Relaxed structures: P4mm BaTiO3(110) on F-43m GaN(110)

2 cells of BaTiO3(110) on 3 of GaN(110), with [1-10] along [1-1-2]; the film is strained by −2.1% and −3.6% in the plane and +2.2% along its normal. The learned potential PET-MAD placed the film on the substrate, for up to three pairs of terminations. DFT then relaxed up to 6 Å on each side of the interface, with the rest of the substrate held and the rest of the film rigid, and the same atoms of each slab alone.

The interface (14 Ba, 36 Ga, 36 N, 42 O and 14 Ti atoms), relaxed in r2SCAN+rVV10:
142
Lattice="3.1795 4.4965 0 -6.359 4.4965 0 0 0 51.84" pbc="T T F"
N -3.177 3.362 6.545
N 0.003 3.362 6.545
N -3.177 7.858 6.545
Ga -1.588 2.466 6.773
Ga 1.592 2.466 6.773
Ga -1.588 6.962 6.773
Ga 0.002 0.015 8.102
Ga -3.177 4.512 8.102
Ga 0.002 4.512 8.102
N -4.768 5.612 8.142
N -1.588 5.612 8.142
N 1.591 5.612 8.142
N -3.179 3.382 9.727
N 0.001 3.382 9.727
N -3.179 7.878 9.727
Ga -1.589 2.258 9.754
Ga 1.591 2.258 9.754
Ga -1.589 6.754 9.754
Ga 0 0 11.32
N -1.59 1.124 11.32
Ga -3.179 4.497 11.32
Ga 0 4.497 11.32
N -4.769 5.621 11.32
N -1.59 5.621 11.32
Ga -1.59 2.248 12.91
Ga 1.59 2.248 12.91
N -3.179 3.372 12.91
N 0 3.372 12.91
Ga -1.59 6.745 12.91
N -3.179 7.869 12.91
Ga 0 0 14.5
N -1.59 1.124 14.5
Ga -3.179 4.497 14.5
Ga 0 4.497 14.5
N -4.769 5.621 14.5
N -1.59 5.621 14.5
Ga -1.59 2.248 16.089
Ga 1.59 2.248 16.089
N -3.179 3.372 16.089
N 0 3.372 16.089
Ga -1.59 6.745 16.089
N -3.179 7.869 16.089
Ga 0 0 17.679
N -1.59 1.124 17.679
Ga -3.179 4.497 17.679
Ga 0 4.497 17.679
N -4.769 5.621 17.679
N -1.59 5.621 17.679
N -3.183 3.353 19.239
Ga -1.58 2.246 19.276
Ga 1.588 2.25 19.277
N 0.005 3.379 19.28
Ga -1.598 6.74 19.259
N -3.182 7.87 19.266
Ga -3.185 4.488 20.783
N -1.601 5.61 20.832
N -1.578 1.153 20.881
Ga 0.013 4.519 20.865
Ga 3.169 4.502 20.852
N -4.771 5.622 20.875
N -3.196 3.3 22.365
Ga -1.634 6.737 22.445
N -3.205 7.864 22.425
Ga -1.537 2.272 22.518
Ga 1.567 2.263 22.497
N 0.027 3.417 22.492
Ga -3.235 4.678 23.627
Ga 0.026 4.744 23.943
Ga -0.024 0.02 23.987
N -1.659 5.559 23.96
N -1.523 1.212 24.12
N -4.789 5.57 24.085
O -2.952 7.739 25.413
O 0.04 4.399 25.841
Ba 1.067 2.328 26.507
Ba -2.251 4.787 26.718
O -0.578 7.077 26.783
Ti 0.882 5.667 26.916
Ti -2.227 8.023 27.013
O 2.525 4.895 27.072
O -1.417 2.654 28.216
O -3.034 6.946 28.209
O -4.588 4.776 28.268
O 0.143 4.883 28.394
Ti -0.691 3.55 29.649
O 0.959 2.529 29.692
O -2.25 4.799 29.737
Ba 2.499 4.751 29.743
Ti -3.873 5.809 29.742
Ba -0.644 6.99 29.76
O -1.428 2.531 31.098
O -4.62 4.783 31.124
O 0.166 4.784 31.207
O -3.025 7.035 31.157
Ba 0.904 2.502 32.587
Ba -2.275 4.75 32.587
O 2.569 4.779 32.589
Ti 0.844 5.842 32.586
O -0.61 7.027 32.589
Ti -2.335 8.091 32.586
O 0.17 4.782 34
O -3.009 7.031 34
O -1.42 2.534 34.053
O -4.6 4.782 34.053
O 0.979 2.53 35.464
Ti -0.745 3.594 35.461
Ba 2.494 4.75 35.462
O -2.2 4.779 35.464
Ti -3.925 5.842 35.461
Ba -0.685 6.998 35.462
O -1.419 2.534 36.875
O -4.599 4.782 36.875
O 0.17 4.782 36.928
O -3.01 7.03 36.928
Ba 0.904 2.502 38.337
Ba -2.275 4.75 38.337
O 2.569 4.779 38.339
Ti 0.844 5.842 38.336
O -0.61 7.027 38.339
Ti -2.335 8.091 38.336
O 0.17 4.782 39.75
O -3.009 7.031 39.75
O -1.42 2.534 39.803
O -4.6 4.782 39.803
O 0.965 2.531 41.221
Ti -0.736 3.564 41.229
Ba 2.507 4.747 41.178
O -2.214 4.779 41.221
Ti -3.916 5.812 41.229
Ba -0.672 6.996 41.178
O 0.168 4.789 42.601
O -3.011 7.037 42.601
O -1.386 2.589 42.68
O -4.565 4.838 42.68
Ti 0.813 5.713 44.008
Ti -2.367 7.961 44.008
O 2.619 4.883 44.124
O -0.56 7.132 44.124
Ba 0.933 2.507 44.233
Ba -2.247 4.755 44.233
O 0.128 4.736 45.285
O -3.052 6.984 45.285

The strained slab of P4mm BaTiO3(110) alone (14 Ba, 42 O and 14 Ti atoms), relaxed in r2SCAN+rVV10:
70
Lattice="3.1795 4.4965 0 -6.359 4.4965 0 0 0 33.6" pbc="T T F"
O 0.119 4.726 6.987
O -3.061 6.974 6.987
Ba 0.932 2.504 8.048
Ba -2.248 4.752 8.048
O 2.613 4.879 8.147
O -0.567 7.128 8.148
Ti 0.813 5.708 8.25
Ti -2.366 7.956 8.25
O -1.391 2.588 9.581
O -4.57 4.837 9.581
O 0.166 4.791 9.668
O -3.013 7.039 9.668
O 0.957 2.53 11.042
Ti -0.724 3.554 11.038
O -2.223 4.779 11.042
Ti -3.903 5.802 11.039
Ba 2.511 4.746 11.072
Ba -0.668 6.994 11.072
O -1.433 2.521 12.448
O -4.613 4.769 12.448
O 0.162 4.777 12.521
O -3.017 7.025 12.521
Ba 0.902 2.493 13.923
Ba -2.277 4.741 13.923
O 2.567 4.77 13.925
Ti 0.842 5.834 13.922
O -0.612 7.018 13.925
Ti -2.337 8.082 13.922
O 0.168 4.774 15.336
O -3.011 7.022 15.336
O -1.423 2.525 15.389
O -4.602 4.773 15.389
O 0.977 2.522 16.8
Ti -0.747 3.585 16.797
Ba 2.492 4.741 16.798
O -2.202 4.77 16.8
Ti -3.927 5.834 16.797
Ba -0.688 6.989 16.798
O -1.422 2.525 18.211
O -4.601 4.774 18.211
O 0.167 4.773 18.264
O -3.012 7.021 18.264
Ba 0.902 2.493 19.673
Ba -2.277 4.741 19.673
O 2.567 4.77 19.675
Ti 0.842 5.834 19.672
O -0.612 7.018 19.675
Ti -2.337 8.082 19.672
O -1.423 2.525 21.139
O -4.602 4.773 21.139
O 0.168 4.774 21.086
O -3.011 7.022 21.086
Ba 2.505 4.739 22.514
Ba -0.675 6.987 22.514
O 0.963 2.522 22.558
Ti -0.738 3.555 22.565
O -2.216 4.771 22.558
Ti -3.918 5.803 22.565
O 0.166 4.78 23.937
O -3.013 7.029 23.937
O -1.388 2.58 24.016
O -4.567 4.829 24.016
Ti 0.811 5.704 25.344
Ti -2.369 7.952 25.344
O 2.617 4.875 25.46
O -0.563 7.123 25.46
Ba 0.931 2.498 25.569
Ba -2.249 4.746 25.569
O 0.126 4.727 26.622
O -3.054 6.975 26.622
